Relaxed structures: Fm-3m Xe(111) on Fm-3m Na2Se(111)

9 cells of Xe(111) on 7 of Na2Se(111), with [01-1] along [2-31]; the film is strained by −2.9% and −2.9% in the plane and +1.7% along its normal. The learned potential PET-MAD placed the film on the substrate, for up to three pairs of terminations. DFT then relaxed up to 6 Å on each side of the interface, with the rest of the substrate held and the rest of the film rigid, and the same atoms of each slab alone.

The interface (Na70Se35Xe54), relaxed in r2SCAN+rVV10:
159
Lattice="-2.3814 12.374 0 -9.5255 -8.2494 0 0 0 51.84" pbc="T T F"
Na -9.521 -2.748 6.602
Na -4.759 -2.748 6.602
Na -7.14 1.377 6.602
Na -2.377 1.377 6.602
Na -9.521 5.501 6.602
Na -4.759 5.501 6.602
Na -2.377 9.626 6.602
Se -9.519 -5.498 7.473
Se -7.138 -1.374 7.473
Se -2.375 -1.374 7.473
Se -9.519 2.751 7.473
Se -4.756 2.751 7.473
Se -7.138 6.876 7.473
Se -2.375 6.876 7.473
Na -7.134 -4.118 8.495
Na -9.516 0.006 8.495
Na -4.753 0.006 8.495
Na -11.897 4.131 8.495
Na -7.134 4.131 8.495
Na -2.372 4.131 8.495
Na -4.753 8.256 8.495
Na -9.531 -5.502 10.422
Na -7.149 -1.378 10.422
Na -2.387 -1.378 10.422
Na -9.531 2.747 10.422
Na -4.768 2.747 10.422
Na -7.149 6.872 10.422
Na -2.387 6.872 10.422
Se -7.144 -4.125 11.397
Se -9.526 0 11.397
Se -4.763 0 11.397
Se 0 0 11.397
Se -7.144 4.125 11.397
Se -2.381 4.125 11.397
Se -4.763 8.249 11.397
Na -9.525 -2.75 12.369
Na -4.763 -2.75 12.369
Na -7.144 1.375 12.369
Na -2.381 1.375 12.369
Na -9.526 5.5 12.369
Na -4.763 5.5 12.369
Na -2.381 9.624 12.369
Na -7.144 -4.125 14.313
Na -9.526 0 14.313
Na -4.763 0 14.313
Na 0 0 14.313
Na -7.144 4.125 14.313
Na -2.381 4.125 14.313
Na -4.763 8.249 14.313
Se -9.525 -2.75 15.285
Se -4.763 -2.75 15.285
Se -7.144 1.375 15.285
Se -2.381 1.375 15.285
Se -9.526 5.5 15.285
Se -4.763 5.5 15.285
Se -2.381 9.624 15.285
Na -9.526 -5.5 16.258
Na -7.144 -1.375 16.258
Na -2.381 -1.375 16.258
Na -9.526 2.75 16.258
Na -4.763 2.75 16.258
Na -7.144 6.875 16.258
Na -2.381 6.875 16.258
Na -9.525 -2.75 18.202
Na -4.763 -2.75 18.202
Na -7.144 1.375 18.202
Na -2.381 1.375 18.202
Na -9.526 5.5 18.202
Na -4.763 5.5 18.202
Na -2.381 9.624 18.202
Se -9.526 -5.5 19.174
Se -7.144 -1.375 19.174
Se -2.381 -1.375 19.174
Se -9.526 2.75 19.174
Se -4.763 2.75 19.174
Se -7.144 6.875 19.174
Se -2.381 6.875 19.174
Na -7.144 -4.125 20.163
Na -9.527 -0.002 20.163
Na -4.763 0.001 20.16
Na 0 0.002 20.162
Na -7.146 4.125 20.162
Na -2.384 4.127 20.163
Na -4.762 8.251 20.164
Na -9.534 -5.494 22.084
Na -7.149 -1.374 22.084
Na -2.383 -1.374 22.084
Na -9.53 2.744 22.084
Na -4.768 2.755 22.084
Na -7.14 6.878 22.085
Na -2.388 6.877 22.086
Se -7.145 -4.122 23.104
Se -9.532 -0.004 23.109
Se -4.766 0.004 23.1
Se -0.005 0.003 23.103
Se -7.149 4.123 23.103
Se -2.392 4.131 23.108
Se -4.764 8.254 23.111
Na -9.528 5.502 23.921
Na -9.534 -2.751 23.961
Na -4.768 -2.743 23.961
Na -7.149 1.375 23.969
Na -2.387 1.377 23.962
Na -4.769 5.505 23.976
Na -2.383 9.627 23.97
Xe -2.555 6.888 26.992
Xe -3.403 11.001 27.146
Xe -8.149 -2.704 27.186
Xe -8.928 1.454 27.168
Xe -1.772 2.744 27.195
Xe -5.732 4.155 27.208
Xe -6.582 8.261 27.166
Xe -4.97 0.018 27.314
Xe -9.736 5.521 27.255
Xe -9.742 -0.885 30.719
Xe -3.367 4.625 30.737
Xe -4.202 8.721 30.717
Xe -8.963 -5.025 30.811
Xe -5.77 -2.266 30.796
Xe -2.583 0.483 30.805
Xe -6.557 1.875 30.797
Xe -10.528 3.236 30.785
Xe -7.348 5.965 30.757
Xe -6.56 -4.559 34.35
Xe -3.384 -1.809 34.35
Xe -7.353 -0.434 34.35
Xe -0.209 0.941 34.35
Xe -4.178 2.316 34.35
Xe -8.147 3.69 34.35
Xe -1.003 5.065 34.35
Xe -4.972 6.44 34.35
Xe -1.797 9.19 34.35
Xe -8.147 -2.726 37.943
Xe -4.972 0.024 37.943
Xe -8.941 1.399 37.943
Xe -1.797 2.774 37.943
Xe -5.766 4.149 37.943
Xe -9.735 5.524 37.943
Xe -2.591 6.898 37.943
Xe -6.56 8.273 37.943
Xe -3.384 11.023 37.943
Xe -8.951 -5.01 41.565
Xe -5.776 -2.26 41.565
Xe -9.745 -0.885 41.565
Xe -2.601 0.489 41.565
Xe -6.57 1.864 41.565
Xe -10.539 3.239 41.565
Xe -3.395 4.614 41.565
Xe -7.364 5.989 41.565
Xe -4.188 8.739 41.565
Xe -6.554 -4.582 45.197
Xe -3.379 -1.833 45.197
Xe -7.348 -0.458 45.197
Xe -0.204 0.917 45.197
Xe -4.173 2.292 45.197
Xe -8.142 3.667 45.197
Xe -0.997 5.042 45.197
Xe -4.966 6.417 45.197
Xe -1.791 9.166 45.197

The strained slab of Fm-3m Xe(111) alone (Xe54), relaxed in r2SCAN+rVV10:
54
Lattice="-2.3814 12.374 0 -9.5255 -8.2494 0 0 0 32" pbc="T T F"
Xe -8.156 -2.737 6.947
Xe -4.981 0.012 6.947
Xe -8.949 1.388 6.947
Xe -1.807 2.761 6.947
Xe -5.777 4.137 6.947
Xe -9.743 5.51 6.947
Xe -2.601 6.888 6.947
Xe -6.567 8.261 6.947
Xe -3.395 11.011 6.947
Xe -8.931 -5.013 10.581
Xe -5.758 -2.264 10.581
Xe -9.725 -0.888 10.581
Xe -2.585 0.485 10.581
Xe -6.552 1.861 10.581
Xe -10.518 3.234 10.581
Xe -3.379 4.61 10.581
Xe -7.346 5.984 10.581
Xe -4.171 8.735 10.581
Xe -6.552 -4.561 14.205
Xe -3.377 -1.811 14.205
Xe -7.346 -0.436 14.205
Xe -0.201 0.939 14.205
Xe -4.17 2.314 14.205
Xe -8.139 3.688 14.205
Xe -0.995 5.063 14.205
Xe -4.964 6.438 14.205
Xe -1.789 9.188 14.205
Xe -8.139 -2.728 17.799
Xe -4.964 0.022 17.799
Xe -8.933 1.397 17.799
Xe -1.789 2.772 17.799
Xe -5.758 4.147 17.799
Xe -9.727 5.522 17.799
Xe -2.583 6.897 17.799
Xe -6.552 8.271 17.799
Xe -3.377 11.021 17.799
Xe -8.943 -5.012 21.421
Xe -5.768 -2.262 21.421
Xe -9.737 -0.887 21.421
Xe -2.593 0.488 21.421
Xe -6.562 1.862 21.421
Xe -10.531 3.237 21.421
Xe -3.387 4.612 21.421
Xe -7.356 5.987 21.421
Xe -4.181 8.737 21.421
Xe -6.546 -4.584 25.053
Xe -3.371 -1.835 25.053
Xe -7.34 -0.46 25.053
Xe -0.196 0.915 25.053
Xe -4.165 2.29 25.053
Xe -8.134 3.665 25.053
Xe -0.99 5.04 25.053
Xe -4.959 6.415 25.053
Xe -1.783 9.165 25.053
